Relaxed crystal structures

NaTiO2F (Pnma), relaxed in r2SCAN:
{"group": "Pbnm", "cell": {"a": 5.251, "b": 5.35, "c": 7.885}, "sites": [["Na", "4c", 0.9743, 0.0207, 0.25], ["Ti", "4b", 0, 0.5, 0], ["F", "4c", 0.0921, 0.4889, 0.25], ["O", "8d", 0.7317, 0.2676, 0.0415]]}

NaTiO2F (Pna21), relaxed in r2SCAN:
{"group": "Pbn2_1", "cell": {"a": 5.475, "b": 5.461, "c": 7.449}, "sites": [["Na", "4a", 1.0092, 0.0286, 0.25], ["Ti", "4a", 0.0332, 0.4901, -0.0052], ["O", "4a", 0.0555, 0.4859, 0.2532], ["F", "4a", 0.7015, 0.2989, 0.0346], ["O", "4a", 0.2991, 0.699, 0.9718]]}

Na2TiTaO5F (Pc), relaxed in r2SCAN:
{"group": "Pc", "cell": {"a": 7.603, "b": 5.468, "c": 5.498, "beta": 89.89}, "sites": [["Na", "2a", 0.245, 0.7436, 0.025], ["Na", "2a", 0.7465, 0.7403, 0.9701], ["Ti", "2a", 0.9911, 0.7839, 0.4895], ["Ta", "2a", 0.4974, 0.7502, 0.4995], ["F", "2a", 0.0312, 0.4547, 0.2953], ["O", "2a", 0.9643, 0.0463, 0.7021], ["O", "2a", 0.4684, 0.4568, 0.2928], ["O", "2a", 0.5302, 0.0429, 0.7077], ["O", "2a", 0.2417, 0.8034, 0.4875], ["O", "2a", 0.7547, 0.6841, 0.5155]]}

Na2TiSbO5F (Pc), relaxed in r2SCAN:
{"group": "Pc", "cell": {"a": 7.564, "b": 5.426, "c": 5.466, "beta": 90}, "sites": [["Na", "2a", 0.245, 0.7432, 0.03], ["Na", "2a", 0.7489, 0.7436, 0.9615], ["Ti", "2a", 0.9932, 0.7833, 0.4882], ["Sb", "2a", 0.4991, 0.7501, 0.4971], ["F", "2a", 0.0322, 0.4533, 0.2941], ["O", "2a", 0.9635, 0.0468, 0.7], ["O", "2a", 0.4591, 0.4499, 0.2957], ["O", "2a", 0.5386, 0.0507, 0.6978], ["O", "2a", 0.2431, 0.8127, 0.4822], ["O", "2a", 0.7542, 0.6784, 0.515]]}

Na2GeTaO5F (Pc), relaxed in r2SCAN:
{"group": "Pc", "cell": {"a": 7.349, "b": 5.499, "c": 5.515, "beta": 89.38}, "sites": [["Na", "2a", 0.243, 0.7338, 0.022], ["Na", "2a", 0.7541, 0.7263, 0.9606], ["Ge", "2a", 0.9923, 0.8018, 0.4644], ["Ta", "2a", 0.4994, 0.7532, 0.4984], ["F", "2a", 0.034, 0.4881, 0.3158], ["O", "2a", 0.9628, 0.0541, 0.6776], ["O", "2a", 0.4725, 0.4633, 0.2859], ["O", "2a", 0.5289, 0.0426, 0.708], ["O", "2a", 0.2355, 0.808, 0.4964], ["O", "2a", 0.7649, 0.6934, 0.5175]]}

NaGeO2F (Pna21), relaxed in r2SCAN:
{"group": "Pbn2_1", "cell": {"a": 5.46, "b": 5.522, "c": 6.932}, "sites": [["Na", "4a", 1.0053, 0.0462, 0.25], ["Ge", "4a", 0.0459, 0.4729, 0.992], ["O", "4a", 0.0783, 0.4887, 0.252], ["F", "4a", 0.736, 0.3188, 0.0401], ["O", "4a", 0.2867, 0.6979, 0.9543]]}
